Relaxed structures: I41/amd Sn(110) on P63mc AlN(0001)B

5 cells of Sn(110) on 8 of AlN(0001)B, with [1-13] along [11-20]; the film is strained by +4.4% and −2.9% in the plane and −0.2% along its normal. The learned potential PET-MAD placed the film on the substrate, for up to three pairs of terminations. DFT then relaxed up to 6 Å on each side of the interface, with the rest of the substrate held and the rest of the film rigid, and the same atoms of each slab alone.

The interface (Al72N72Sn30), relaxed in r2SCAN+rVV10:
174
Lattice="6.2031 0 0 0 10.7442 0 0 0 48" pbc="T T F"
N 3.1 5.369 7.069
N 6.202 10.741 7.069
Al 1.361 0.788 8.152
Al 4.839 0.787 8.151
Al 3.099 3.798 8.153
Al 1.738 6.159 8.151
Al 4.463 6.16 8.152
Al 6.201 9.17 8.153
N 3.099 1.789 8.516
N 6.201 7.161 8.516
Al 6.2 3.582 8.778
Al 3.099 8.954 8.778
N 6.2 1.818 8.985
N 1.525 4.463 8.986
N 4.672 4.463 8.988
N 3.099 7.19 8.985
N 1.571 9.835 8.988
N 4.627 9.835 8.986
Al 3.1 1.791 10.628
Al 6.201 7.163 10.628
Al 6.202 1.767 10.852
Al 1.572 4.49 10.853
Al 4.63 4.489 10.854
Al 3.1 7.139 10.852
Al 1.529 9.861 10.854
Al 4.673 9.862 10.853
N 1.576 0.911 11.377
N 4.624 0.911 11.377
N 3.1 3.551 11.377
N 6.202 3.581 11.395
N 1.522 6.283 11.377
N 4.677 6.283 11.377
N 6.202 8.923 11.377
N 3.101 8.953 11.395
Al 1.551 0.895 13.28
Al 4.652 0.895 13.28
Al 0 3.581 13.28
Al 3.102 3.581 13.28
Al 1.551 6.267 13.28
Al 4.652 6.267 13.28
Al 0 8.954 13.28
Al 3.102 8.954 13.28
N 0 1.791 13.869
N 3.102 1.791 13.869
N 1.551 4.477 13.869
N 4.652 4.477 13.869
N 0 7.163 13.869
N 3.102 7.163 13.869
N 1.551 9.849 13.869
N 4.652 9.849 13.869
Al 0 1.791 15.766
Al 3.102 1.791 15.766
Al 1.551 4.477 15.766
Al 4.652 4.477 15.766
Al 0 7.163 15.766
Al 3.102 7.163 15.766
Al 1.551 9.849 15.766
Al 4.652 9.849 15.766
N 1.551 0.895 16.355
N 4.652 0.895 16.355
N 0 3.581 16.355
N 3.102 3.581 16.355
N 1.551 6.267 16.355
N 4.652 6.267 16.355
N 0 8.954 16.355
N 3.102 8.954 16.355
Al 1.551 0.895 18.252
Al 4.652 0.895 18.252
Al 0 3.581 18.252
Al 3.102 3.581 18.252
Al 1.551 6.267 18.252
Al 4.652 6.267 18.252
Al 0 8.954 18.252
Al 3.102 8.954 18.252
N 0 1.791 18.84
N 3.102 1.791 18.84
N 1.551 4.477 18.84
N 4.652 4.477 18.84
N 0 7.163 18.84
N 3.102 7.163 18.84
N 1.551 9.849 18.84
N 4.652 9.849 18.84
Al 0 1.791 20.738
Al 3.102 1.791 20.738
Al 1.551 4.477 20.738
Al 4.652 4.477 20.738
Al 0 7.163 20.738
Al 3.102 7.163 20.738
Al 1.551 9.849 20.738
Al 4.652 9.849 20.738
N 1.551 0.895 21.326
N 4.652 0.895 21.326
N 0 3.581 21.326
N 3.102 3.581 21.326
N 1.551 6.267 21.326
N 4.652 6.267 21.326
N 0 8.954 21.326
N 3.102 8.954 21.326
Al 1.551 0.895 23.224
Al 4.652 0.895 23.224
Al 0 3.581 23.224
Al 3.102 3.581 23.224
Al 1.551 6.267 23.224
Al 4.652 6.267 23.224
Al 0 8.954 23.224
Al 3.102 8.954 23.224
N 3.107 1.791 23.82
N 6.199 1.794 23.812
N 1.548 4.479 23.807
N 4.654 4.48 23.807
N 3.102 7.163 23.815
N 6.202 7.163 23.814
N 1.549 9.841 23.828
N 4.652 9.849 23.824
Al 0.008 1.789 25.707
Al 3.098 1.789 25.729
Al 1.546 4.48 25.695
Al 4.65 4.484 25.694
Al 3.105 7.162 25.704
Al 6.191 7.161 25.704
Al 1.542 9.856 25.74
Al 4.65 9.85 25.721
N 1.544 0.902 26.264
N 4.667 0.887 26.326
N 3.098 3.605 26.266
N 6.197 3.592 26.295
N 1.545 6.271 26.285
N 4.649 6.266 26.293
N 3.113 8.947 26.316
N 6.178 8.94 26.322
Al 1.595 0.886 28.179
Al 4.636 1.076 28.219
Al 0.027 3.63 28.199
Al 3.089 3.565 28.161
Al 1.542 6.191 28.179
Al 4.632 6.267 28.183
Al 0.084 8.909 28.215
Al 2.978 8.9 28.205
N 0.054 1.843 28.74
N 3.07 1.838 28.686
N 1.531 9.868 28.697
N 4.626 4.482 28.754
N 0.001 7.116 28.767
N 3.07 7.114 28.761
Sn 4.498 10.011 30.577
Sn 0.323 1.583 30.909
Sn 4.396 4.546 30.954
Sn 0.074 6.985 30.992
Sn 3.128 7.377 31.023
Sn 1.42 4.346 31.347
Sn 2.556 0.38 32.549
Sn 0.224 9.283 32.916
Sn 4.728 2.472 33.1
Sn 0.326 4.76 34.111
Sn 4.212 6.734 34.387
Sn 0.596 1.187 34.925
Sn 4.092 9.878 34.862
Sn 1.338 7.552 35.011
Sn 2.81 3.342 35.085
Sn 3.99 1.39 36.99
Sn 0.268 3.539 36.99
Sn 2.749 5.688 36.99
Sn 5.23 7.837 36.99
Sn 1.508 9.986 36.99
Sn 5.843 0.303 39.155
Sn 2.121 2.452 39.155
Sn 4.602 4.6 39.155
Sn 0.88 6.749 39.155
Sn 3.362 8.898 39.155
Sn 2.754 0.306 41.115
Sn 5.235 2.454 41.115
Sn 1.513 4.603 41.115
Sn 3.994 6.752 41.115
Sn 0.272 8.901 41.115

The strained slab of I41/amd Sn(110) alone (Sn30), relaxed in r2SCAN+rVV10:
30
Lattice="6.2031 0 0 0 10.7442 0 0 0 24" pbc="T T F"
Sn 1.676 2.107 6.807
Sn 4.154 4.256 6.809
Sn 0.439 6.406 6.808
Sn 2.913 8.553 6.808
Sn 5.398 10.705 6.81
Sn 2.917 0.184 8.73
Sn 5.402 2.336 8.73
Sn 1.675 4.481 8.731
Sn 4.16 6.633 8.729
Sn 0.436 8.781 8.731
Sn 0.781 1.022 10.961
Sn 3.261 3.171 10.961
Sn 5.741 5.319 10.962
Sn 2.022 7.469 10.961
Sn 4.5 9.617 10.962
Sn 4.385 1.19 12.98
Sn 0.663 3.338 12.98
Sn 3.144 5.487 12.98
Sn 5.626 7.636 12.98
Sn 1.904 9.785 12.98
Sn 0.035 0.102 15.146
Sn 2.516 2.251 15.146
Sn 4.997 4.4 15.146
Sn 1.276 6.548 15.146
Sn 3.757 8.697 15.146
Sn 3.149 0.105 17.105
Sn 5.63 2.254 17.105
Sn 1.908 4.403 17.105
Sn 4.389 6.551 17.105
Sn 0.667 8.7 17.105

The interface (Al72N72Sn30), relaxed in r2SCAN+rVV10:
174
Lattice="6.2031 0 0 0 10.7442 0 0 0 46.08" pbc="T T F"
Al 1.517 0.88 6.541
Al 4.677 0.877 6.539
Al 3.097 3.615 6.539
Al 1.576 6.249 6.539
Al 4.619 6.252 6.541
Al 6.199 8.987 6.539
N 6.198 1.747 6.793
N 3.099 1.79 6.761
N 1.583 4.497 6.794
N 4.606 4.501 6.795
N 3.096 7.119 6.793
N 6.2 7.162 6.761
N 1.505 9.873 6.795
N 4.684 9.869 6.794
Al 6.202 1.835 8.65
Al 1.512 4.454 8.65
Al 4.692 4.454 8.65
Al 3.101 7.207 8.65
Al 1.59 9.826 8.65
Al 4.613 9.826 8.65
Al 3.101 1.791 8.772
Al 0 7.164 8.772
N 1.55 0.896 9.262
N 4.652 0.895 9.263
N 0.001 3.58 9.31
N 3.101 3.581 9.263
N 1.55 6.267 9.263
N 4.652 6.268 9.262
N 3.102 8.952 9.31
N 6.202 8.953 9.263
Al 1.551 0.895 11.174
Al 4.652 0.895 11.174
Al 0 3.581 11.174
Al 3.102 3.581 11.174
Al 1.551 6.267 11.174
Al 4.652 6.267 11.174
Al 0 8.954 11.174
Al 3.102 8.954 11.174
N 0 1.791 11.762
N 3.102 1.791 11.762
N 1.551 4.477 11.762
N 4.652 4.477 11.762
N 0 7.163 11.762
N 3.102 7.163 11.762
N 1.551 9.849 11.762
N 4.652 9.849 11.762
Al 0 1.791 13.659
Al 3.102 1.791 13.659
Al 1.551 4.477 13.659
Al 4.652 4.477 13.659
Al 0 7.163 13.659
Al 3.102 7.163 13.659
Al 1.551 9.849 13.659
Al 4.652 9.849 13.659
N 1.551 0.895 14.248
N 4.652 0.895 14.248
N 0 3.581 14.248
N 3.102 3.581 14.248
N 1.551 6.267 14.248
N 4.652 6.267 14.248
N 0 8.954 14.248
N 3.102 8.954 14.248
Al 1.551 0.895 16.145
Al 4.652 0.895 16.145
Al 0 3.581 16.145
Al 3.102 3.581 16.145
Al 1.551 6.267 16.145
Al 4.652 6.267 16.145
Al 0 8.954 16.145
Al 3.102 8.954 16.145
N 0 1.791 16.734
N 3.102 1.791 16.734
N 1.551 4.477 16.734
N 4.652 4.477 16.734
N 0 7.163 16.734
N 3.102 7.163 16.734
N 1.551 9.849 16.734
N 4.652 9.849 16.734
Al 0 1.791 18.631
Al 3.102 1.791 18.631
Al 1.551 4.477 18.631
Al 4.652 4.477 18.631
Al 0 7.163 18.631
Al 3.102 7.163 18.631
Al 1.551 9.849 18.631
Al 4.652 9.849 18.631
N 1.551 0.895 19.22
N 4.652 0.895 19.22
N 0 3.581 19.22
N 3.102 3.581 19.22
N 1.551 6.267 19.22
N 4.652 6.267 19.22
N 0 8.954 19.22
N 3.102 8.954 19.22
Al 1.551 0.895 21.117
Al 4.652 0.895 21.117
Al 0 3.581 21.117
Al 3.102 3.581 21.117
Al 1.551 6.267 21.117
Al 4.652 6.267 21.117
Al 0 8.954 21.117
Al 3.102 8.954 21.117
N 0 1.791 21.706
N 3.102 1.791 21.706
N 1.551 4.477 21.706
N 4.652 4.477 21.706
N 0 7.163 21.706
N 3.102 7.163 21.706
N 1.551 9.849 21.706
N 4.652 9.849 21.706
Al 0.005 1.785 23.616
Al 3.094 1.793 23.604
Al 1.561 4.478 23.608
Al 4.665 4.482 23.614
Al 0.01 7.151 23.586
Al 3.123 7.156 23.612
Al 1.552 9.851 23.582
Al 4.619 9.866 23.577
N 6.179 8.964 24.097
N 1.559 0.876 24.229
N 4.64 0.904 24.196
N 0.011 3.579 24.192
N 3.114 3.578 24.212
N 1.563 6.273 24.195
N 4.683 6.271 24.239
N 3.088 8.951 24.186
Al 6.112 8.995 25.921
Al 1.539 0.821 26.149
Al 4.627 0.911 26.096
Al 0.022 3.576 26.087
Al 3.119 3.596 26.111
Al 1.582 6.29 26.094
Al 3.065 8.946 26.085
Al 4.737 6.299 26.178
N 6.201 1.774 26.627
N 1.562 4.496 26.643
N 4.598 9.866 26.607
N 4.691 4.479 26.698
N 3.152 7.162 26.667
N 0.089 7.287 26.719
N 1.462 9.735 26.708
N 3.079 1.783 26.756
Al 0.889 8.449 28.122
Al 3.031 1.92 28.658
Sn 0.118 1.668 28.844
Sn 4.796 9.758 28.846
Sn 4.718 4.274 28.942
Sn 1.572 4.536 28.869
Sn 3.115 7.232 28.942
Sn 2.979 0.195 30.969
Sn 0.748 8.474 31.3
Sn 4.701 6.338 31.369
Sn 5.566 1.886 31.748
Sn 1.823 3.838 31.802
Sn 5.22 9.941 33.253
Sn 2.873 7.776 33.399
Sn 1.714 1.28 33.574
Sn 4.153 3.563 33.598
Sn 0.478 5.698 33.57
Sn 4.251 1.152 35.536
Sn 0.529 3.301 35.536
Sn 3.01 5.45 35.536
Sn 5.492 7.599 35.536
Sn 1.77 9.748 35.536
Sn 6.104 0.064 37.701
Sn 2.382 2.213 37.701
Sn 4.864 4.362 37.701
Sn 1.142 6.511 37.701
Sn 3.623 8.66 37.701
Sn 3.015 0.067 39.661
Sn 5.496 2.216 39.661
Sn 1.774 4.365 39.661
Sn 4.255 6.514 39.661
Sn 0.534 8.663 39.661
